Relaxed structures from a DFT study of Au (Fm-3m); in tension along [100]

They can include metastable forms, forms that only their symmetry keeps from distorting, and reference structures, such as a clean host or a free molecule. Many lattices were held, and may come from another functional.

The crystal (Au), relaxed in r2SCAN with its tensile strain held at 1% and its other strains free:
{"group": "I4/mmm", "cell": {"a": 2.903, "c": 4.166}, "sites": [["Au", "2a", 0, 0, 0]]}

The crystal (Au), relaxed in r2SCAN with its tensile strain held at 2.5% and its other strains free:
{"group": "I4/mmm", "cell": {"a": 2.884, "c": 4.228}, "sites": [["Au", "2a", 0, 0, 0]]}

The crystal (Au), relaxed in r2SCAN with its tensile strain held at 5% and its other strains free:
{"group": "I4/mmm", "cell": {"a": 2.855, "c": 4.331}, "sites": [["Au", "2a", 0, 0, 0]]}

The crystal (Au), relaxed in r2SCAN with its tensile strain held at 7.5% and its other strains free:
{"group": "I4/mmm", "cell": {"a": 2.83, "c": 4.434}, "sites": [["Au", "2a", 0, 0, 0]]}

The crystal (Au), relaxed in r2SCAN with its tensile strain held at 10% and its other strains free:
{"group": "I4/mmm", "cell": {"a": 2.807, "c": 4.538}, "sites": [["Au", "2a", 0, 0, 0]]}

The crystal (Au), relaxed in r2SCAN with its tensile strain held at 12.5% and its other strains free:
{"group": "I4/mmm", "cell": {"a": 2.788, "c": 4.641}, "sites": [["Au", "2a", 0, 0, 0]]}

The crystal (Au), relaxed in r2SCAN with its tensile strain held at 15% and its other strains free:
{"group": "I4/mmm", "cell": {"a": 2.771, "c": 4.744}, "sites": [["Au", "2a", 0, 0, 0]]}

The crystal (Au), relaxed in r2SCAN with its tensile strain held at 17.5% and its other strains free:
{"group": "I4/mmm", "cell": {"a": 2.757, "c": 4.847}, "sites": [["Au", "2a", 0, 0, 0]]}

The crystal (Au), relaxed in r2SCAN with its tensile strain held at 20% and its other strains free:
{"group": "I4/mmm", "cell": {"a": 2.745, "c": 4.95}, "sites": [["Au", "2a", 0, 0, 0]]}

The crystal (Au), relaxed in r2SCAN with its tensile strain held at 22.5% and its other strains free:
{"group": "I4/mmm", "cell": {"a": 2.734, "c": 5.053}, "sites": [["Au", "2a", 0, 0, 0]]}

The crystal (Au), relaxed in r2SCAN with its tensile strain held at 25% and its other strains free:
{"group": "I4/mmm", "cell": {"a": 2.725, "c": 5.156}, "sites": [["Au", "2a", 0, 0, 0]]}

The crystal (Au), relaxed in r2SCAN with its tensile strain held at 27.5% and its other strains free:
{"group": "I4/mmm", "cell": {"a": 2.717, "c": 5.259}, "sites": [["Au", "2a", 0, 0, 0]]}

The crystal (Au), relaxed in r2SCAN with its tensile strain held at 30% and its other strains free:
{"group": "I4/mmm", "cell": {"a": 2.71, "c": 5.363}, "sites": [["Au", "2a", 0, 0, 0]]}

The crystal (Au), relaxed in r2SCAN with its tensile strain held at 35% and its other strains free:
{"group": "I4/mmm", "cell": {"a": 2.697, "c": 5.569}, "sites": [["Au", "2a", 0, 0, 0]]}

The crystal (Au), relaxed in r2SCAN with its tensile strain held at 37.5% and its other strains free:
{"group": "I4/mmm", "cell": {"a": 2.692, "c": 5.672}, "sites": [["Au", "2a", 0, 0, 0]]}

The crystal (Au), relaxed in r2SCAN with its tensile strain held at 32.5% and its other strains free:
{"group": "I4/mmm", "cell": {"a": 2.703, "c": 5.466}, "sites": [["Au", "2a", 0, 0, 0]]}

The crystal (Au), relaxed in PBEsol with its tensile strain held at 1% and its other strains free:
{"group": "I4/mmm", "cell": {"a": 2.874, "c": 4.124}, "sites": [["Au", "2a", 0, 0, 0]]}

The crystal (Au), relaxed in PBEsol with its tensile strain held at 2.5% and its other strains free:
{"group": "I4/mmm", "cell": {"a": 2.856, "c": 4.186}, "sites": [["Au", "2a", 0, 0, 0]]}

The crystal (Au), relaxed in PBEsol with its tensile strain held at 5% and its other strains free:
{"group": "I4/mmm", "cell": {"a": 2.827, "c": 4.288}, "sites": [["Au", "2a", 0, 0, 0]]}

The crystal (Au), relaxed in PBEsol with its tensile strain held at 7.5% and its other strains free:
{"group": "I4/mmm", "cell": {"a": 2.802, "c": 4.39}, "sites": [["Au", "2a", 0, 0, 0]]}

The crystal (Au), relaxed in PBEsol with its tensile strain held at 10% and its other strains free:
{"group": "I4/mmm", "cell": {"a": 2.781, "c": 4.492}, "sites": [["Au", "2a", 0, 0, 0]]}

The crystal (Au), relaxed in PBEsol with its tensile strain held at 12.5% and its other strains free:
{"group": "I4/mmm", "cell": {"a": 2.762, "c": 4.594}, "sites": [["Au", "2a", 0, 0, 0]]}

The crystal (Au), relaxed in PBEsol with its tensile strain held at 15% and its other strains free:
{"group": "I4/mmm", "cell": {"a": 2.746, "c": 4.696}, "sites": [["Au", "2a", 0, 0, 0]]}

The crystal (Au), relaxed in PBEsol with its tensile strain held at 17.5% and its other strains free:
{"group": "I4/mmm", "cell": {"a": 2.733, "c": 4.798}, "sites": [["Au", "2a", 0, 0, 0]]}

The crystal (Au), relaxed in PBEsol with its tensile strain held at 20% and its other strains free:
{"group": "I4/mmm", "cell": {"a": 2.721, "c": 4.9}, "sites": [["Au", "2a", 0, 0, 0]]}

The crystal (Au), relaxed in PBEsol with its tensile strain held at 22.5% and its other strains free:
{"group": "I4/mmm", "cell": {"a": 2.711, "c": 5.002}, "sites": [["Au", "2a", 0, 0, 0]]}

The crystal (Au), relaxed in PBEsol with its tensile strain held at 25% and its other strains free:
{"group": "I4/mmm", "cell": {"a": 2.702, "c": 5.104}, "sites": [["Au", "2a", 0, 0, 0]]}

The crystal (Au), relaxed in PBEsol with its tensile strain held at 27.5% and its other strains free:
{"group": "I4/mmm", "cell": {"a": 2.694, "c": 5.206}, "sites": [["Au", "2a", 0, 0, 0]]}

The crystal (Au), relaxed in PBEsol with its tensile strain held at 30% and its other strains free:
{"group": "I4/mmm", "cell": {"a": 2.688, "c": 5.309}, "sites": [["Au", "2a", 0, 0, 0]]}

The crystal (Au), relaxed in PBEsol with its tensile strain held at 35% and its other strains free:
{"group": "I4/mmm", "cell": {"a": 2.676, "c": 5.513}, "sites": [["Au", "2a", 0, 0, 0]]}

The crystal (Au), relaxed in PBEsol with its tensile strain held at 37.5% and its other strains free:
{"group": "I4/mmm", "cell": {"a": 2.669, "c": 5.615}, "sites": [["Au", "2a", 0, 0, 0]]}

The crystal (Au), relaxed in PBEsol with its tensile strain held at 32.5% and its other strains free:
{"group": "I4/mmm", "cell": {"a": 2.681, "c": 5.411}, "sites": [["Au", "2a", 0, 0, 0]]}

The crystal (Au), relaxed in RPBE with its tensile strain held at 1% and its other strains free:
{"group": "I4/mmm", "cell": {"a": 2.956, "c": 4.242}, "sites": [["Au", "2a", 0, 0, 0]]}

The crystal (Au), relaxed in RPBE with its tensile strain held at 2.5% and its other strains free:
{"group": "I4/mmm", "cell": {"a": 2.937, "c": 4.305}, "sites": [["Au", "2a", 0, 0, 0]]}

The crystal (Au), relaxed in RPBE with its tensile strain held at 5% and its other strains free:
{"group": "I4/mmm", "cell": {"a": 2.908, "c": 4.41}, "sites": [["Au", "2a", 0, 0, 0]]}

The crystal (Au), relaxed in RPBE with its tensile strain held at 7.5% and its other strains free:
{"group": "I4/mmm", "cell": {"a": 2.883, "c": 4.515}, "sites": [["Au", "2a", 0, 0, 0]]}

The crystal (Au), relaxed in RPBE with its tensile strain held at 10% and its other strains free:
{"group": "I4/mmm", "cell": {"a": 2.861, "c": 4.62}, "sites": [["Au", "2a", 0, 0, 0]]}

The crystal (Au), relaxed in RPBE with its tensile strain held at 12.5% and its other strains free:
{"group": "I4/mmm", "cell": {"a": 2.842, "c": 4.725}, "sites": [["Au", "2a", 0, 0, 0]]}

The crystal (Au), relaxed in RPBE with its tensile strain held at 15% and its other strains free:
{"group": "I4/mmm", "cell": {"a": 2.826, "c": 4.829}, "sites": [["Au", "2a", 0, 0, 0]]}

The crystal (Au), relaxed in RPBE with its tensile strain held at 17.5% and its other strains free:
{"group": "I4/mmm", "cell": {"a": 2.812, "c": 4.934}, "sites": [["Au", "2a", 0, 0, 0]]}

The crystal (Au), relaxed in RPBE with its tensile strain held at 20% and its other strains free:
{"group": "I4/mmm", "cell": {"a": 2.8, "c": 5.039}, "sites": [["Au", "2a", 0, 0, 0]]}

The crystal (Au), relaxed in RPBE with its tensile strain held at 22.5% and its other strains free:
{"group": "I4/mmm", "cell": {"a": 2.79, "c": 5.144}, "sites": [["Au", "2a", 0, 0, 0]]}

The crystal (Au), relaxed in RPBE with its tensile strain held at 25% and its other strains free:
{"group": "I4/mmm", "cell": {"a": 2.782, "c": 5.249}, "sites": [["Au", "2a", 0, 0, 0]]}

The crystal (Au), relaxed in RPBE with its tensile strain held at 27.5% and its other strains free:
{"group": "I4/mmm", "cell": {"a": 2.774, "c": 5.354}, "sites": [["Au", "2a", 0, 0, 0]]}

The crystal (Au), relaxed in RPBE with its tensile strain held at 32.5% and its other strains free:
{"group": "I4/mmm", "cell": {"a": 2.761, "c": 5.564}, "sites": [["Au", "2a", 0, 0, 0]]}

The crystal (Au), relaxed in RPBE with its tensile strain held at 35% and its other strains free:
{"group": "I4/mmm", "cell": {"a": 2.756, "c": 5.669}, "sites": [["Au", "2a", 0, 0, 0]]}

The crystal (Au), relaxed in RPBE with its tensile strain held at 30% and its other strains free:
{"group": "I4/mmm", "cell": {"a": 2.767, "c": 5.459}, "sites": [["Au", "2a", 0, 0, 0]]}
